Relaxed structures: P-6m2 TaN(10-10) on R-3m Ba3P2O8(0001)

10 cells of TaN(10-10) on 3 of Ba3P2O8(0001), with [0001] along [1-210]; the film is strained by −1.1% and −3.2% in the plane and +1.0% along its normal. The learned potential PET-MAD placed the film on the substrate, for up to three pairs of terminations. DFT then relaxed up to 6 Å on each side of the interface, with the rest of the substrate held and the rest of the film rigid, and the same atoms of each slab alone.

The interface (27 Ba, 50 N, 72 O, 18 P and 50 Ta atoms), relaxed in r2SCAN+rVV10:
217
Lattice="5.575 0 0 -2.7875 14.4844 0 0 0 46.08" pbc="T T F"
Ba 0.001 -0.001 6.689
Ba 2.788 4.827 6.689
Ba 0.001 9.655 6.689
O 2.78 0.162 7.116
O 1.535 2.341 7.123
O 4.044 2.331 7.124
O -0.008 4.99 7.116
O -1.253 7.17 7.123
O 1.256 7.159 7.124
O 2.78 9.818 7.116
O -1.531 11.987 7.124
O 1.535 11.998 7.123
P 2.786 1.609 7.659
P -0.002 6.437 7.659
P 2.786 11.265 7.659
O 2.785 1.602 9.202
Ba 0.001 3.222 9.16
O 2.788 4.827 9.214
O -0.003 6.43 9.202
Ba 2.788 8.05 9.16
O 0.001 9.655 9.214
O 2.785 11.258 9.202
Ba 0.001 12.879 9.16
O -2.787 14.483 9.214
P 0 0 10.754
P 2.788 4.828 10.754
P 0 9.656 10.754
O 0 1.455 11.276
O 1.528 4.101 11.276
O 4.047 4.101 11.276
O 2.787 6.283 11.276
O -1.26 8.929 11.276
O 1.26 8.929 11.276
O 0 11.111 11.276
O -1.528 13.757 11.276
O 1.528 13.757 11.276
Ba 2.787 1.609 11.816
Ba 0 6.438 11.816
Ba 2.787 11.266 11.816
Ba 0 3.219 13.542
Ba 2.787 8.047 13.542
Ba 0 12.875 13.542
O 1.26 0.727 14.082
O 4.315 0.727 14.082
O 2.787 3.373 14.082
O 1.528 5.556 14.082
O 4.047 5.556 14.082
O 0 8.201 14.082
O -1.26 10.384 14.082
O 1.26 10.384 14.082
O 2.787 13.03 14.082
P 0 0 14.612
P 2.787 4.828 14.612
P 0 9.656 14.612
O 0 0 16.146
O 2.787 4.828 16.146
O 0 9.656 16.146
Ba 2.787 1.609 16.163
O 0 3.219 16.179
Ba 0 6.438 16.163
O 2.787 8.047 16.179
Ba 2.787 11.266 16.163
O 0 12.875 16.179
P 0 3.219 17.713
P 2.787 8.047 17.713
P 0 12.875 17.713
O 1.26 2.491 18.243
O 4.315 2.491 18.243
O 0 4.673 18.243
O 1.528 7.319 18.243
O 4.047 7.319 18.243
O 2.787 9.502 18.243
O -1.26 12.148 18.243
O 1.26 12.148 18.243
O 0 14.33 18.243
Ba 0 0 18.784
Ba 2.787 4.828 18.784
Ba 0 9.656 18.784
Ba 2.787 1.609 20.509
Ba 0 6.438 20.509
Ba 2.787 11.266 20.509
O 1.263 3.951 21.04
O 4.311 3.951 21.041
O -1.525 8.769 21.032
O 1.525 8.769 21.033
O 0 11.416 21.04
O -1.262 13.606 21.019
O 1.263 13.606 21.018
O -0.001 1.764 21.054
O 2.788 6.581 21.055
P 0 12.88 21.544
P 0 3.226 21.565
P 2.788 8.044 21.56
O 2.787 1.688 23.137
O 0 3.243 23.105
O 0.003 6.47 23.146
O 2.789 8.066 23.099
O 2.791 11.303 23.109
O 0.001 12.905 23.081
Ba 2.786 4.801 23.178
Ba -0.001 9.63 23.157
Ba 2.788 14.463 23.154
P 2.788 1.609 24.68
P 0.001 6.445 24.691
P 2.789 11.271 24.653
O 1.531 0.863 25.175
O 4.043 0.861 25.174
O 1.254 5.709 25.215
O 4.318 5.712 25.21
O 0.002 7.89 25.241
O -1.531 10.537 25.171
O 1.532 10.54 25.168
O 2.79 12.711 25.211
O 2.79 3.036 25.282
Ba 0 3.215 25.646
Ba 2.788 8.05 25.639
Ba 0.003 12.867 25.619
N 1.424 1.348 28.534
N 4.224 1.348 28.533
N 1.417 4.228 28.513
N 4.23 4.228 28.511
N -1.371 7.144 28.511
N 1.444 7.144 28.51
N -1.361 10.026 28.536
N 1.434 10.025 28.535
N -1.342 12.928 28.5
N 1.414 12.928 28.501
Ta 2.824 2.792 29.131
Ta 0.036 5.69 29.131
Ta 2.824 5.682 29.135
Ta 0.036 8.58 29.134
Ta 2.824 11.482 29.13
Ta -2.751 14.375 29.13
Ta 0.037 2.785 29.202
Ta 2.824 8.588 29.201
Ta 0.036 11.472 29.172
Ta 0.037 14.386 29.167
N 1.432 2.791 30.913
N 4.216 2.791 30.912
N 1.43 5.686 30.892
N 4.218 5.686 30.892
N -1.356 8.582 30.912
N 1.428 8.582 30.912
N -1.358 11.482 30.902
N 1.431 11.482 30.902
N -1.358 14.376 30.9
N 1.43 14.376 30.9
Ta 0.036 1.338 31.768
Ta 2.824 1.341 31.765
Ta 0.036 4.242 31.767
Ta 2.824 4.24 31.761
Ta 0.036 7.132 31.761
Ta 2.824 7.13 31.767
Ta 0.036 10.032 31.766
Ta 2.824 10.035 31.768
Ta 0.036 12.929 31.766
Ta 2.824 12.929 31.759
N 1.43 1.341 33.481
N 4.217 1.341 33.481
N 1.43 4.238 33.481
N 4.217 4.238 33.481
N -1.358 7.135 33.481
N 1.43 7.135 33.481
N -1.358 10.032 33.481
N 1.43 10.032 33.481
N -1.358 12.929 33.481
N 1.43 12.929 33.481
Ta 0.036 2.789 34.34
Ta 2.824 2.789 34.34
Ta 0.036 5.686 34.34
Ta 2.824 5.686 34.34
Ta 0.036 8.583 34.34
Ta 2.824 8.583 34.34
Ta 0.036 11.48 34.34
Ta 2.824 11.48 34.34
Ta -2.751 14.377 34.34
Ta 0.036 14.377 34.34
N 1.428 2.788 36.035
N 4.215 2.788 36.035
N 1.428 5.685 36.035
N 4.215 5.685 36.035
N -1.36 8.582 36.035
N 1.428 8.582 36.035
N -1.36 11.479 36.035
N 1.428 11.479 36.035
N -1.36 14.376 36.035
N 1.428 14.376 36.035
Ta 0.037 1.341 36.894
Ta 2.825 1.341 36.894
Ta 0.037 4.237 36.894
Ta 2.825 4.237 36.894
Ta 0.037 7.134 36.894
Ta 2.825 7.134 36.894
Ta 0.037 10.031 36.894
Ta 2.825 10.031 36.894
Ta 0.037 12.928 36.894
Ta 2.825 12.928 36.894
N 1.428 1.342 38.587
N 4.216 1.342 38.587
N 1.428 4.239 38.587
N 4.216 4.239 38.587
N -1.359 7.136 38.587
N 1.428 7.136 38.587
N -1.359 10.033 38.587
N 1.428 10.033 38.587
N -1.359 12.93 38.587
N 1.428 12.93 38.587
Ta 0.037 2.791 39.458
Ta 2.824 2.791 39.458
Ta 0.037 5.688 39.458
Ta 2.824 5.688 39.458
Ta 0.037 8.585 39.458
Ta 2.824 8.585 39.458
Ta 0.037 11.482 39.458
Ta 2.824 11.482 39.458
Ta -2.751 14.379 39.458
Ta 0.037 14.379 39.458

The strained slab of P-6m2 TaN(10-10) alone (50 N and 50 Ta atoms), relaxed in r2SCAN+rVV10:
100
Lattice="5.575 0 0 -2.7875 14.4844 0 0 0 24" pbc="T T F"
N 1.428 1.344 6.529
N 4.216 1.344 6.529
N 1.428 4.241 6.529
N 4.216 4.241 6.529
N -1.359 7.138 6.529
N 1.428 7.138 6.529
N -1.359 10.034 6.529
N 1.428 10.034 6.529
N -1.359 12.931 6.529
N 1.428 12.931 6.529
Ta 0.035 2.792 7.152
Ta 2.822 2.792 7.152
Ta 0.035 5.689 7.152
Ta 2.822 5.689 7.152
Ta 0.035 8.586 7.152
Ta 2.822 8.586 7.152
Ta 0.035 11.483 7.152
Ta 2.822 11.483 7.152
Ta -2.753 14.38 7.152
Ta 0.035 14.38 7.152
N 1.428 2.792 8.911
N 4.216 2.792 8.911
N 1.428 5.689 8.911
N 4.216 5.689 8.911
N -1.359 8.586 8.911
N 1.428 8.586 8.911
N -1.359 11.483 8.911
N 1.428 11.483 8.911
N -1.359 14.38 8.911
N 1.428 14.38 8.911
Ta 0.034 1.344 9.769
Ta 2.822 1.344 9.769
Ta 0.034 4.241 9.769
Ta 2.822 4.241 9.769
Ta 0.034 7.138 9.769
Ta 2.822 7.138 9.769
Ta 0.034 10.035 9.769
Ta 2.822 10.035 9.769
Ta 0.034 12.932 9.769
Ta 2.822 12.932 9.769
N 1.428 1.345 11.486
N 4.216 1.345 11.486
N 1.428 4.242 11.486
N 4.216 4.242 11.486
N -1.359 7.139 11.486
N 1.428 7.139 11.486
N -1.359 10.036 11.486
N 1.428 10.036 11.486
N -1.359 12.932 11.486
N 1.428 12.932 11.486
Ta 0.034 2.793 12.345
Ta 2.822 2.793 12.345
Ta 0.034 5.69 12.345
Ta 2.822 5.69 12.345
Ta 0.034 8.587 12.345
Ta 2.822 8.587 12.345
Ta 0.034 11.484 12.345
Ta 2.822 11.484 12.345
Ta -2.753 14.381 12.345
Ta 0.034 14.381 12.345
N 1.426 2.792 14.04
N 4.214 2.792 14.04
N 1.426 5.689 14.04
N 4.214 5.689 14.04
N -1.361 8.586 14.04
N 1.426 8.586 14.04
N -1.361 11.482 14.04
N 1.426 11.482 14.04
N -1.361 14.379 14.04
N 1.426 14.379 14.04
Ta 0.036 1.344 14.899
Ta 2.823 1.344 14.899
Ta 0.036 4.241 14.899
Ta 2.823 4.241 14.899
Ta 0.036 7.138 14.899
Ta 2.823 7.138 14.899
Ta 0.036 10.035 14.899
Ta 2.823 10.035 14.899
Ta 0.036 12.932 14.899
Ta 2.823 12.932 14.899
N 1.426 1.346 16.591
N 4.214 1.346 16.591
N 1.426 4.243 16.591
N 4.214 4.243 16.591
N -1.361 7.14 16.591
N 1.426 7.14 16.591
N -1.361 10.037 16.591
N 1.426 10.037 16.591
N -1.361 12.934 16.591
N 1.426 12.934 16.591
Ta 0.035 2.795 17.462
Ta 2.823 2.795 17.462
Ta 0.035 5.692 17.462
Ta 2.823 5.692 17.462
Ta 0.035 8.589 17.462
Ta 2.823 8.589 17.462
Ta 0.035 11.486 17.462
Ta 2.823 11.486 17.462
Ta -2.753 14.382 17.462
Ta 0.035 14.382 17.462
